Relaxed structures from a DFT study of gaseous AlMe2(OEt); name: ethoxodimethylaluminium

They can include metastable forms and fragments. An ion may have rearranged or come apart. Learned potentials proposed many of the starting structures.

The neutral form of AlMe2(OEt) (1 Al, 4 C, 11 H and 1 O atoms, singlet), relaxed in ωB97X-D3(BJ):
17
pbc="F F F"
Al -0.517 0.627 -0.656
C -2.216 1.326 -1.293
H -3.031 0.592 -1.195
H -2.149 1.61 -2.358
H -2.508 2.239 -0.746
C 1.09 1.708 -0.418
H 2.016 1.11 -0.434
H 1.06 2.228 0.557
H 1.178 2.492 -1.188
C 0.709 -1.709 1.736
C 0.61 -1.804 0.219
O -0.459 -1.033 -0.282
H -0.238 -2.022 2.202
H 1.517 -2.351 2.121
H 0.92 -0.672 2.048
H 0.449 -2.855 -0.08
H 1.571 -1.488 -0.234

The cation of AlMe2(OEt) (1 Al, 4 C, 11 H and 1 O atoms, charge +1, doublet), relaxed in ωB97X-D3(BJ):
17
pbc="F F F"
Al -0.89 0.568 -0.325
C -2.333 1.642 -1.025
H -3.239 1.014 -1.012
H -2.106 1.951 -2.056
H -2.486 2.536 -0.401
C 0.835 1.928 -0.178
H 1.579 1.223 -0.575
H 0.794 2.048 0.915
H 0.568 2.797 -0.789
C 1.683 -1.9 0.723
C 0.18 -2.086 0.664
O -0.469 -0.905 0.196
H 1.957 -1.089 1.417
H 2.158 -2.824 1.086
H 2.096 -1.681 -0.275
H -0.234 -2.318 1.657
H -0.094 -2.904 -0.02

The anion of AlMe2(OEt) (1 Al, 4 C, 11 H and 1 O atoms, charge -1, doublet), relaxed in ωB97X-D3(BJ):
17
pbc="F F F"
Al -1.263 -0.265 0.327
C -1.535 1.722 0.202
H -2.608 1.983 0.261
H -1.017 2.285 0.999
H -1.154 2.093 -0.772
C -2.274 -1.277 -1.069
H -2.099 -2.366 -1.005
H -1.955 -0.946 -2.077
H -3.364 -1.11 -0.99
C 2.851 -0.509 0.287
C 1.495 0.006 0.768
O 0.459 -0.657 0.123
H 2.955 -0.354 -0.8
H 3.684 0.008 0.798
H 2.937 -1.591 0.482
H 1.451 1.105 0.593
H 1.437 -0.126 1.872
